Relaxed structures from a DFT study of the aqueous equilibrium C10H13N2O8³⁻ ⇌ C10H12N2O8⁴⁻ + H⁺; ligand, in any protonation state: ethylenediaminetetraacetate

They can include metastable forms and fragments. Learned potentials proposed many of the starting structures.

A dissolved species (10 C, 12 H, 2 N and 8 O atoms, charge -4, singlet), relaxed in B3LYP-D4 in a continuum of water:
32
pbc="F F F"
O 4.028 3.009 0.966
C 3.153 2.602 0.146
O 2.823 3.204 -0.91
C 2.424 1.303 0.54
N 1.771 0.588 -0.542
C 2.733 -0.054 -1.419
C 2.211 -0.456 -2.811
O 2.902 -1.322 -3.424
O 1.186 0.109 -3.278
C 0.75 -0.343 -0.067
C -0.55 0.351 0.354
N -1.576 -0.615 0.727
C -2.402 -0.285 1.867
C -3.432 0.866 1.741
O -4.233 0.987 2.715
O -3.412 1.615 0.728
C -2.285 -1.23 -0.375
C -2.735 -2.691 -0.158
O -3.669 -3.093 -0.913
O -2.146 -3.405 0.696
H 3.144 0.66 1.092
H 1.667 1.612 1.279
H 3.19 -0.952 -0.95
H 3.565 0.644 -1.611
H 0.52 -1.042 -0.884
H 1.124 -0.963 0.778
H -0.362 0.999 1.223
H -0.874 1.019 -0.469
H -2.963 -1.181 2.182
H -1.755 -0.023 2.722
H -3.176 -0.651 -0.689
H -1.623 -1.263 -1.256

A dissolved species (10 C, 12 H, 2 N and 8 O atoms, charge -4, singlet), relaxed in B3LYP-D4 in a continuum of water:
32
pbc="F F F"
O 2.938 -0.686 3.889
C 2.389 0.175 3.14
O 2.776 1.367 3.012
C 1.2 -0.334 2.303
N 0.297 0.684 1.795
C -0.521 1.252 2.851
C -1.183 2.606 2.532
O -2.18 2.91 3.25
O -0.689 3.343 1.638
C -0.504 0.206 0.668
C 0.265 0.239 -0.656
N -0.485 -0.398 -1.732
C -0.397 -1.843 -1.78
C -1.65 -2.574 -2.307
O -2.779 -2.025 -2.205
O -1.453 -3.734 -2.777
C -0.447 0.25 -3.025
C 0.874 0.237 -3.834
O 0.785 0.648 -5.028
O 1.942 -0.142 -3.281
H 1.653 -0.869 1.452
H 0.666 -1.106 2.899
H -1.315 0.551 3.189
H 0.114 1.44 3.734
H -0.888 -0.82 0.859
H -1.39 0.849 0.564
H 0.442 1.291 -0.926
H 1.265 -0.218 -0.521
H 0.473 -2.202 -2.365
H -0.253 -2.226 -0.756
H -0.721 1.313 -2.905
H -1.224 -0.186 -3.674

A dissolved species (10 C, 12 H, 2 N and 8 O atoms, charge -4, singlet), relaxed in B3LYP-D4 in a continuum of water:
32
pbc="F F F"
O 0.833 4.52 -1.504
C 1.127 3.291 -1.586
O 2.241 2.845 -1.971
C 0.033 2.31 -1.115
N 0.123 0.962 -1.639
C -0.209 0.841 -3.043
C -1.676 1.059 -3.491
O -1.858 1.12 -4.743
O -2.589 1.137 -2.626
C -0.384 -0.082 -0.755
C 0.641 -0.475 0.316
N 0.074 -1.391 1.301
C -0.721 -0.769 2.339
C -1.886 -1.614 2.895
O -2.364 -2.551 2.202
O -2.323 -1.262 4.031
C 0.934 -2.46 1.763
C 2.146 -2.114 2.662
O 2.488 -0.911 2.818
O 2.744 -3.107 3.175
H 0.136 2.273 -0.018
H -0.949 2.784 -1.313
H 0.071 -0.167 -3.395
H 0.41 1.543 -3.625
H -0.615 -0.972 -1.36
H -1.333 0.212 -0.265
H 1.051 0.441 0.786
H 1.49 -0.973 -0.177
H -1.195 0.139 1.93
H -0.114 -0.43 3.202
H 0.33 -3.201 2.312
H 1.345 -2.997 0.891

A dissolved species (10 C, 12 H, 2 N and 8 O atoms, charge -4, singlet), relaxed in B3LYP-D4 in a continuum of water:
32
pbc="F F F"
O 0.64 -1.26 3.82
C 1.589 -1.183 2.995
O 2.721 -0.675 3.244
C 1.418 -1.801 1.594
N 0.067 -1.775 1.061
C -0.114 -2.695 -0.045
C -0.17 -4.191 0.33
O 0.034 -4.999 -0.624
O -0.45 -4.529 1.51
C -0.465 -0.435 0.822
C 0.274 0.415 -0.228
N -0.438 1.663 -0.49
C -1.552 1.55 -1.41
C -2.716 2.539 -1.188
O -2.893 3.049 -0.05
O -3.463 2.739 -2.191
C 0.374 2.847 -0.674
C 1.244 2.973 -1.949
O 1.4 1.974 -2.702
O 1.776 4.107 -2.135
H 1.729 -2.853 1.703
H 2.16 -1.333 0.916
H 0.654 -2.584 -0.838
H -1.083 -2.477 -0.528
H -1.518 -0.546 0.517
H -0.472 0.121 1.774
H 0.427 -0.178 -1.151
H 1.277 0.668 0.147
H -2.004 0.55 -1.303
H -1.243 1.631 -2.471
H 1.068 2.946 0.179
H -0.272 3.74 -0.639

A dissolved species with 12 outer waters (10 C, 36 H, 2 N and 20 O atoms, charge -4, singlet), relaxed in B3LYP-D4 in a continuum of water:
68
pbc="F F F"
O 3.934 3.403 1.128
C 3.143 2.894 0.271
O 2.887 3.421 -0.838
C 2.45 1.595 0.698
N 1.928 0.775 -0.38
C 2.991 0.078 -1.078
C 2.606 -0.51 -2.44
O 3.364 -1.428 -2.88
O 1.614 -0.052 -3.064
C 0.871 -0.13 0.071
C -0.471 0.581 0.273
N -1.527 -0.361 0.62
C -2.474 0.055 1.627
C -3.472 1.175 1.274
O -4.359 1.414 2.157
O -3.368 1.793 0.186
C -2.097 -1.108 -0.478
C -2.463 -2.565 -0.164
O -3.247 -3.131 -0.974
O -1.948 -3.128 0.846
H 3.147 1.033 1.354
H 1.62 1.918 1.346
H 3.433 -0.738 -0.468
H 3.813 0.783 -1.286
H 0.738 -0.909 -0.692
H 1.155 -0.655 1.008
H -0.386 1.311 1.091
H -0.704 1.162 -0.641
H -3.071 -0.811 1.954
H -1.932 0.398 2.525
H -2.996 -0.629 -0.912
H -1.363 -1.167 -1.298
O 3.301 -2.605 -5.307
H 4.017 -2.201 -5.82
H 3.328 -2.147 -4.424
O 1.179 2.682 -2.854
H 1.745 2.905 -2.076
H 1.249 1.702 -2.891
O 5.516 -2.434 -1.567
H 4.726 -2.048 -2.025
H 5.97 -2.947 -2.251
O 4.38 2.403 3.604
H 4.792 3.144 4.072
H 4.202 2.75 2.691
O -2.219 -5.664 1.696
H -1.358 -6.083 1.544
H -2.112 -4.732 1.36
O -5.121 3.809 -0.423
H -5.701 3.775 0.365
H -4.471 3.086 -0.231
O -0.369 -2.383 2.934
H -0.929 -2.503 2.126
H -0.497 -3.2 3.437
O 5.081 5.79 0.578
H 5.577 6 1.383
H 4.652 4.913 0.768
O 0.864 -1.146 -5.47
H 1.637 -1.724 -5.632
H 1.097 -0.731 -4.603
O -4.524 0.06 4.495
H -5.203 0.542 4.989
H -4.446 0.548 3.633
O -3.937 -5.748 -0.576
H -3.405 -5.953 0.219
H -3.701 -4.799 -0.744
O -6.349 3.222 2.076
H -5.62 2.542 2.088
H -7.167 2.709 2

A dissolved species with 12 outer waters (10 C, 36 H, 2 N and 20 O atoms, charge -4, singlet), relaxed in B3LYP-D4 in a continuum of water:
68
pbc="F F F"
O 4.898 2.795 1.627
C 3.979 2.551 0.789
O 3.73 3.267 -0.216
C 3.101 1.33 1.1
N 2.444 0.716 -0.04
C 3.384 -0.022 -0.862
C 2.879 -0.39 -2.261
O 3.477 -1.353 -2.831
O 1.95 0.277 -2.788
C 1.292 -0.094 0.353
C 0.049 0.751 0.653
N -1.1 -0.084 0.977
C -1.984 0.381 2.017
C -2.882 1.598 1.718
O -3.743 1.876 2.616
O -2.725 2.25 0.657
C -1.761 -0.725 -0.136
C -2.196 -2.175 0.11
O -3.013 -2.66 -0.733
O -1.723 -2.819 1.083
H 3.714 0.603 1.673
H 2.335 1.703 1.799
H 3.736 -0.953 -0.37
H 4.284 0.594 -1.03
H 1.054 -0.779 -0.473
H 1.525 -0.733 1.231
H 0.244 1.404 1.516
H -0.139 1.419 -0.21
H -2.653 -0.438 2.329
H -1.397 0.643 2.914
H -2.651 -0.171 -0.489
H -1.078 -0.769 -0.999
O -4.391 4.349 0.08
H -3.774 3.595 0.257
H -4.888 4.406 0.922
O -4.089 -1.286 -2.811
H -3.675 -1.765 -2.047
H -4.49 -1.984 -3.349
O -5.459 3.946 2.689
H -5.101 4.57 3.338
H -4.801 3.198 2.663
O 3.156 -2.265 -5.351
H 3.929 -1.959 -5.847
H 3.283 -1.906 -4.432
O -4.066 0.405 4.863
H -3.932 0.934 4.032
H -4.736 0.895 5.36
O 5.492 -2.811 -1.744
H 5.763 -3.383 -2.477
H 4.753 -2.263 -2.115
O -0.082 -2.265 3.196
H -0.652 -2.315 2.388
H -0.246 -3.101 3.657
O -4.079 -5.138 -0.767
H -3.694 -4.22 -0.736
H -5.019 -5.02 -0.567
O -2.437 -5.429 1.536
H -3.072 -5.555 0.801
H -2.155 -4.491 1.402
O 6.348 5.036 1.257
H 5.804 4.21 1.385
H 6.941 5.062 2.022
O 1.917 3.004 -2.246
H 1.849 2.034 -2.397
H 2.518 3.055 -1.463
O 1.034 -0.37 -5.297
H 1.332 -0.111 -4.391
H 1.688 -1.058 -5.537

A dissolved species with 12 outer waters (10 C, 36 H, 2 N and 20 O atoms, charge -4, singlet), relaxed in B3LYP-D4 in a continuum of water:
68
pbc="F F F"
O 4.509 3.309 0.862
C 3.529 2.858 0.186
O 3.072 3.422 -0.837
C 2.876 1.584 0.735
N 2.099 0.812 -0.216
C 2.94 0.084 -1.147
C 2.198 -0.479 -2.366
O 2.738 -1.468 -2.946
O 1.129 0.067 -2.748
C 1.111 -0.048 0.435
C -0.168 0.716 0.793
N -1.258 -0.188 1.196
C -2.185 0.383 2.169
C -3.055 1.588 1.766
O -3.885 1.978 2.64
O -2.911 2.126 0.637
C -1.909 -0.814 0.047
C -2.697 -2.101 0.309
O -3.33 -2.551 -0.699
O -2.681 -2.647 1.439
H 3.665 0.977 1.226
H 2.213 1.932 1.544
H 3.487 -0.751 -0.662
H 3.709 0.764 -1.552
H 0.851 -0.859 -0.258
H 1.531 -0.536 1.338
H 0.026 1.404 1.629
H -0.456 1.336 -0.073
H -2.869 -0.405 2.513
H -1.611 0.694 3.058
H -2.586 -0.115 -0.475
H -1.139 -1.089 -0.69
O 0.935 2.811 -2.448
H 1.665 2.988 -1.809
H 0.938 1.828 -2.502
O -3.852 -4.961 2.172
H -3.406 -4.117 1.888
H -3.129 -5.59 2.317
O 5.629 5.656 0.119
H 5.208 4.793 0.381
H 6.318 5.804 0.782
O -4.782 -4.867 -0.511
H -4.271 -4.026 -0.616
H -4.577 -5.112 0.415
O 5.512 2.17 3.103
H 5.124 2.569 2.28
H 6.105 2.852 3.45
O 5.098 -2.588 -2.21
H 5.332 -3.131 -2.977
H 4.237 -2.161 -2.46
O -0.118 -2.168 2.823
H -0.836 -2.82 2.804
H -0.48 -1.458 2.218
O -0.769 -0.946 -4.448
H -1.579 -1.137 -3.922
H -0.109 -0.574 -3.814
O -4.133 0.758 5.035
H -4.03 1.2 4.15
H -4.755 1.319 5.521
O -3.185 -1.457 -3.15
H -3.218 -1.845 -2.233
H -3.684 -2.079 -3.701
O 1.222 -2.908 -4.745
H 1.805 -2.41 -4.123
H 0.408 -2.359 -4.748
O -4.543 4.184 0.014
H -3.956 3.425 0.284
H -5.066 4.375 0.806
